Relaxed structures: Fm-3m Au(100) on I4/mmm Ca4Bi2O(001)

5 cells of Au(100) on 2 of Ca4Bi2O(001), with [031] along [1-10]; the film is strained by +2.7% and +2.7% in the plane and −5.1% along its normal. The learned potential PET-MAD placed the film on the substrate, for up to three pairs of terminations. DFT then relaxed up to 6 Å on each side of the interface, with the rest of the substrate held and the rest of the film rigid, and the same atoms of each slab alone.

The strained slab of Fm-3m Au(100) alone (Au30), relaxed in r2SCAN+rVV10:
30
Lattice="4.7218 4.7218 0 -4.7218 4.7218 0 0 0 23.04" pbc="T T F"
Au -0.963 1.907 6.629
Au 2.819 3.797 6.63
Au -0.018 4.744 6.63
Au -2.845 5.689 6.632
Au 0.932 7.577 6.63
Au -0.018 0.022 8.562
Au 0.925 2.853 8.562
Au -1.906 3.798 8.564
Au 1.869 5.683 8.564
Au -0.96 6.635 8.565
Au -0.963 1.912 10.538
Au 2.813 3.801 10.537
Au -0.021 4.744 10.537
Au -2.852 5.69 10.537
Au 0.927 7.579 10.537
Au -0.019 0.024 12.503
Au 0.925 2.857 12.503
Au -1.908 3.802 12.503
Au 1.869 5.69 12.503
Au -0.964 6.635 12.503
Au -0.964 1.909 14.477
Au 2.813 3.798 14.477
Au -0.02 4.742 14.477
Au -2.853 5.686 14.477
Au 0.925 7.575 14.477
Au -0.017 0.021 16.411
Au 0.927 2.853 16.411
Au -1.906 3.798 16.411
Au 1.872 5.687 16.411
Au -0.961 6.631 16.411
